Relaxed structures: I4/mcm BaTe2(112) on P41212 SiO2(100)

1 cell of BaTe2(112) on 2 of SiO2(100), with [11-1] along [001]; the film is strained by +1.1% and −2.8% in the plane and +0.5% along its normal. The learned potential PET-MAD placed the film on the substrate, for up to three pairs of terminations. DFT then relaxed up to 6 Å on each side of the interface, with the rest of the substrate held and the rest of the film rigid, and the same atoms of each slab alone.

The interface (14 Ba, 64 O, 32 Si and 28 Te atoms), relaxed in r2SCAN+rVV10:
138
Lattice="0 6.8552 0 -9.9073 0 0 0 0 56" pbc="T T F"
O -8.771 3.572 7.134
O -3.817 3.572 7.134
O -9.279 6.293 7.613
O -4.325 6.293 7.613
O -6.868 5.474 7.693
O -1.915 5.474 7.693
Si -8.415 4.84 7.896
Si -3.462 4.84 7.896
Si -5.82 6.593 7.939
Si -0.867 6.593 7.939
O -6.242 1.179 8.405
O -1.288 1.179 8.405
O -8.565 4.765 9.554
O -3.611 4.765 9.554
Si -6.471 1.758 9.929
Si -1.517 1.758 9.929
O -8.001 2.177 10.126
O -3.048 2.177 10.126
O -5.515 3.012 10.213
O -0.561 3.012 10.213
Si -8.929 3.47 10.436
Si -3.975 3.47 10.436
O -6.112 0.462 10.838
O -1.158 0.462 10.838
O -8.733 3.877 11.986
O -3.779 3.877 11.986
Si -5.918 0 12.381
Si -0.964 0 12.381
O -9.338 6.405 12.591
O -4.385 6.405 12.591
O -6.862 5.591 12.719
O -1.908 5.591 12.719
Si -8.395 5.141 12.929
Si -3.441 5.141 12.929
O -6.256 1.264 13.324
O -1.303 1.264 13.324
O -8.605 4.691 14.462
O -3.651 4.691 14.462
Si -6.466 1.714 14.858
Si -1.513 1.714 14.858
O -7.999 2.164 15.068
O -3.046 2.164 15.068
O -5.523 2.978 15.196
O -0.569 2.978 15.196
Si -8.943 3.428 15.406
Si -3.989 3.428 15.406
O -6.128 0.45 15.801
O -1.174 0.45 15.801
O -8.733 3.877 16.939
O -3.779 3.877 16.939
Si -5.918 0 17.334
Si -0.964 0 17.334
O -9.338 6.405 17.544
O -4.385 6.405 17.544
O -6.862 5.591 17.673
O -1.908 5.591 17.673
Si -8.395 5.141 17.883
Si -3.441 5.141 17.883
O -6.256 1.264 18.278
O -1.303 1.264 18.278
O -8.605 4.691 19.416
O -3.651 4.691 19.416
Si -6.466 1.714 19.811
Si -1.513 1.714 19.811
O -7.999 2.164 20.021
O -3.046 2.164 20.021
O -5.523 2.978 20.149
O -0.569 2.978 20.149
Si -8.943 3.428 20.36
Si -3.989 3.428 20.36
O -1.119 0.384 20.634
O -6.093 0.439 20.727
O -8.733 3.888 21.9
O -3.852 3.863 21.916
Si -0.982 6.769 22.165
Si -5.906 0.011 22.271
O -1.88 5.455 22.421
O -9.345 6.42 22.492
O -4.364 6.426 22.519
O -6.839 5.585 22.573
Si -3.415 5.145 22.79
Si -8.372 5.168 22.814
O -1.559 1.121 23.038
O -6.338 1.26 23.184
O -0.552 3.03 24.372
O -8.528 4.792 24.399
O -3.498 4.812 24.394
Si -1.479 1.702 24.545
Si -6.408 1.811 24.715
O -5.502 3.168 24.699
O -3.036 2.207 24.847
O -8.002 2.234 24.965
Si -9.094 3.446 25.123
Si -3.998 3.476 25.185
O -1.048 0.672 25.661
O -5.985 0.734 25.799
Ba -3.518 0.232 26.806
Ba -8.362 0.224 26.923
Te -0.008 3.981 27.439
Te -3.955 3.787 27.651
Te -6.933 3.87 27.882
Te -0.975 1.54 29.039
Te -5.411 0.52 30.026
Te -1.81 6.341 30.925
Ba -8.052 2.643 31.018
Ba -3.166 2.943 31.131
Te -8.941 6.004 31.187
Te -5.526 5.368 31.979
Te -0.546 3.576 33.51
Te -6.896 2.504 34.419
Te -4.122 2.561 34.445
Ba -7.998 5.954 34.444
Ba -3.028 5.972 34.422
Te -0.573 1.494 35.358
Te -5.5 6.558 36.889
Ba -7.982 2.099 37.801
Ba -3.045 2.08 37.823
Te -9.076 5.543 37.824
Te -1.942 5.485 37.798
Te -5.526 4.476 38.737
Te -0.546 2.684 40.268
Te -6.896 1.611 41.177
Te -4.122 1.669 41.203
Ba -7.998 5.061 41.202
Ba -3.028 5.08 41.18
Te -0.573 0.602 42.116
Te -5.5 5.665 43.647
Te -1.94 4.638 44.542
Ba -7.972 1.204 44.573
Ba -3.045 1.216 44.581
Te -9.075 4.625 44.563
Te -5.513 3.595 45.516
Te -0.553 1.801 47.088
Ba -8.028 4.318 47.841
Ba -2.984 4.33 47.827
Te -6.9 0.85 47.989
Te -4.107 0.865 47.992
Te -0.555 6.566 48.918

The strained slab of I4/mcm BaTe2(112) alone (14 Ba and 28 Te atoms), relaxed in r2SCAN+rVV10:
42
Lattice="0 6.8552 0 -9.9073 0 0 0 0 35.84" pbc="T T F"
Te -0.518 4.48 6.872
Te -6.947 3.414 7.701
Te -4.15 3.207 7.841
Ba -3.041 6.617 7.881
Ba -8.004 6.775 7.886
Te -0.623 2.334 8.641
Te -5.463 0.578 10.229
Ba -7.984 2.956 11.1
Ba -3.037 2.959 11.168
Te -9.045 6.369 11.191
Te -1.935 6.4 11.162
Te -5.525 5.348 12.087
Te -0.545 3.556 13.618
Te -6.894 2.483 14.527
Ba -3.027 5.952 14.53
Te -4.121 2.541 14.553
Ba -7.997 5.933 14.553
Te -0.571 1.474 15.466
Te -5.498 6.538 16.997
Ba -7.981 2.078 17.909
Ba -3.043 2.059 17.931
Te -9.074 5.522 17.932
Te -1.94 5.465 17.906
Te -5.525 4.455 18.845
Te -0.545 2.664 20.376
Te -6.894 1.591 21.285
Te -4.121 1.648 21.311
Ba -7.997 5.041 21.31
Ba -3.027 5.06 21.288
Te -0.571 0.582 22.224
Te -5.498 5.645 23.755
Ba -7.971 1.183 24.681
Ba -3.044 1.196 24.689
Te -9.073 4.605 24.672
Te -1.939 4.618 24.65
Te -5.511 3.575 25.625
Te -0.551 1.78 27.196
Ba -8.027 4.298 27.949
Ba -2.983 4.309 27.935
Te -6.899 0.83 28.097
Te -4.105 0.844 28.101
Te -0.553 6.546 29.026

The interface (14 Ba, 64 O, 32 Si and 28 Te atoms), relaxed in r2SCAN+rVV10:
138
Lattice="0 6.8552 0 -9.9073 0 0 0 0 57.6" pbc="T T F"
O -6.232 0.324 7.048
O -1.278 0.324 7.048
Si -5.951 0.175 8.525
Si -0.997 0.175 8.525
O -9.335 6.581 8.995
O -4.381 6.581 8.995
O -6.78 5.717 9.307
O -1.826 5.717 9.307
O -6.258 1.395 9.595
O -1.304 1.395 9.595
Si -8.303 5.606 9.6
Si -3.35 5.606 9.6
O -8.747 4.533 10.648
O -3.793 4.533 10.648
Si -6.527 1.703 11.133
Si -1.573 1.703 11.133
O -8.092 2.079 11.367
O -3.138 2.079 11.367
O -5.633 2.967 11.613
O -0.68 2.967 11.613
Si -9.031 3.332 11.724
Si -4.078 3.332 11.724
O -6.164 0.414 12.047
O -1.21 0.414 12.047
O -8.733 3.877 13.198
O -3.779 3.877 13.198
Si -5.918 0 13.593
Si -0.964 0 13.593
O -9.338 6.405 13.803
O -4.385 6.405 13.803
O -6.862 5.591 13.931
O -1.908 5.591 13.931
Si -8.395 5.141 14.141
Si -3.441 5.141 14.141
O -6.256 1.264 14.537
O -1.303 1.264 14.537
O -8.605 4.691 15.675
O -3.651 4.691 15.675
Si -6.466 1.714 16.07
Si -1.513 1.714 16.07
O -7.999 2.164 16.28
O -3.046 2.164 16.28
O -5.523 2.978 16.408
O -0.569 2.978 16.408
Si -8.943 3.428 16.618
Si -3.989 3.428 16.618
O -6.128 0.45 17.014
O -1.174 0.45 17.014
O -8.733 3.877 18.151
O -3.779 3.877 18.151
Si -5.918 0 18.547
Si -0.964 0 18.547
O -9.338 6.405 18.757
O -4.385 6.405 18.757
O -6.862 5.591 18.885
O -1.908 5.591 18.885
Si -8.395 5.141 19.095
Si -3.441 5.141 19.095
O -6.256 1.264 19.49
O -1.303 1.264 19.49
O -8.605 4.691 20.628
O -3.651 4.691 20.628
Si -6.466 1.714 21.024
Si -1.513 1.714 21.024
O -7.999 2.164 21.234
O -3.046 2.164 21.234
O -5.523 2.978 21.362
O -0.569 2.978 21.362
Si -8.943 3.428 21.572
Si -3.989 3.428 21.572
O -6.166 0.453 21.977
O -1.185 0.49 22.017
O -3.764 3.842 23.111
O -8.661 3.87 23.092
O -4.259 6.402 23.474
Si -5.811 6.833 23.475
Si -0.889 6.784 23.496
O -9.233 6.409 23.574
O -1.802 5.477 23.752
O -6.768 5.591 23.886
Si -8.322 5.15 24.015
Si -3.373 5.149 23.972
O -5.98 1.211 24.501
O -1.204 1.028 24.635
O -8.686 4.735 25.525
O -3.675 4.91 25.532
O -7.964 2.211 25.821
O -3.118 2.398 25.763
Si -6.394 1.833 25.924
Si -1.656 1.765 25.984
O -5.579 3.22 26.218
O -0.586 2.95 26.31
Si -8.901 3.4 26.437
Si -3.982 3.609 26.457
Te -5.814 0.405 27.91
O -8.626 3.742 27.95
O -3.707 3.835 27.996
Te -2.005 0.391 28.071
Te -8.945 0.109 28.425
Ba -6.282 3.915 29.014
Ba -1.216 3.906 29.021
Te -8.749 1.763 30.603
Te -3.793 3.323 31.677
Te -7.348 4.479 32.67
Te -0.249 4.518 32.705
Ba -6.263 0.999 32.766
Ba -1.339 1.025 32.759
Te -3.793 5.364 33.614
Te -8.773 0.301 35.145
Te -5.197 1.316 36.08
Te -2.424 1.374 36.053
Ba -6.291 4.76 36.057
Ba -1.321 4.779 36.079
Te -8.746 2.383 36.993
Te -3.819 4.175 38.524
Ba -1.337 1.779 39.436
Te -7.377 5.248 39.432
Ba -6.274 1.798 39.458
Te -0.243 5.19 39.459
Te -3.793 6.257 40.371
Te -8.773 1.193 41.903
Te -5.197 2.209 42.838
Te -2.424 2.266 42.811
Ba -6.291 5.653 42.815
Ba -1.321 5.671 42.837
Te -8.746 3.276 43.75
Te -3.819 5.067 45.282
Ba -6.274 2.661 46.216
Ba -1.347 2.674 46.208
Te -7.379 6.095 46.177
Te -0.244 6.107 46.198
Te -3.807 0.282 47.151
Te -8.766 2.077 48.723
Ba -6.335 6.403 49.461
Ba -1.291 6.414 49.476
Te -5.213 3.013 49.627
Te -2.419 3.027 49.624
Te -8.764 4.167 50.553
